Relaxed point defects in Lu6PdGe2Si8 (Pmm2)

Each is one defect in a periodic cell, named by the atoms that it adds and removes. Nearby atoms may have rearranged, and its site needn't be the most stable one. Unless it was free, the lattice is the bulk crystal's, which may come from another functional.

One interstitial He atom (Ge8HeLu24Pd4Si32), relaxed in r2SCAN with the lattice free:
69
Lattice="7.8517 0 6.8142 0 11.8778 -6.8142 -15.7033 23.7557 -13.6283" pbc="T T T"
Pd -11.797 29.688 -17.003
Si -11.799 33.701 -16.893
Lu -13.767 27.593 -15.827
Si -11.805 29.712 -14.711
Ge -11.795 25.411 -14.568
Si -7.892 27.596 -13.654
Si -11.811 27.659 -13.621
Si -7.872 31.732 -13.621
He -13.767 23.757 -13.475
Lu -9.841 29.695 -12.521
Lu -9.872 21.762 -12.373
Lu -9.872 25.751 -12.373
Lu -13.767 21.72 -12.337
Si -7.887 23.757 -11.611
Si -11.79 23.757 -11.46
Si -11.803 19.825 -11.298
Si -7.891 19.82 -11.33
Si -7.891 27.693 -11.33
Pd -7.886 17.826 -10.189
Pd -3.945 17.826 -10.189
Si -7.883 21.845 -10.191
Si -3.948 21.845 -10.191
Si -7.883 25.668 -10.191
Si -3.948 25.668 -10.191
Lu -5.916 23.757 -9.286
Lu -9.821 23.757 -9.201
Lu -9.852 15.706 -8.999
Lu -5.916 15.713 -8.99
Lu -9.831 19.929 -8.999
Lu -5.916 19.92 -9.013
Si -7.878 17.801 -7.897
Si -3.953 17.801 -7.897
Ge -7.888 22.102 -7.753
Ge -3.944 22.102 -7.753
Ge -7.897 13.337 -7.621
Ge -3.934 13.337 -7.621
Si -3.939 15.718 -6.84
Si -0.02 15.781 -6.807
Si -3.959 19.854 -6.807
Si -0.041 19.917 -6.84
Lu -5.916 17.818 -5.701
Lu -1.99 17.818 -5.707
Lu -5.916 9.871 -5.57
Lu -1.96 9.885 -5.559
Lu -5.916 13.886 -5.57
Lu -1.96 13.873 -5.559
Si -3.944 11.879 -4.797
Si -0.041 11.879 -4.645
Si -3.941 7.942 -4.516
Si -0.028 7.948 -4.484
Si -3.941 15.815 -4.516
Si -0.028 15.81 -4.484
Pd -0.034 5.932 -3.375
Si -0.032 9.945 -3.265
Si -0.032 13.812 -3.265
Si 3.904 13.812 -3.265
Lu -2.01 11.879 -2.387
Lu 1.936 11.879 -2.367
Lu -1.979 3.828 -2.184
Lu 1.936 8.045 -2.176
Lu -2 8.052 -2.184
Si -0.027 5.957 -1.083
Ge -0.036 1.655 -0.939
Ge -0.045 10.421 -0.806
Ge 3.917 10.421 -0.806
Si 3.912 8.039 -0.026
Lu 1.936 5.94 1.113
Lu 1.936 2.037 1.292
Si 3.9 3.932 2.33
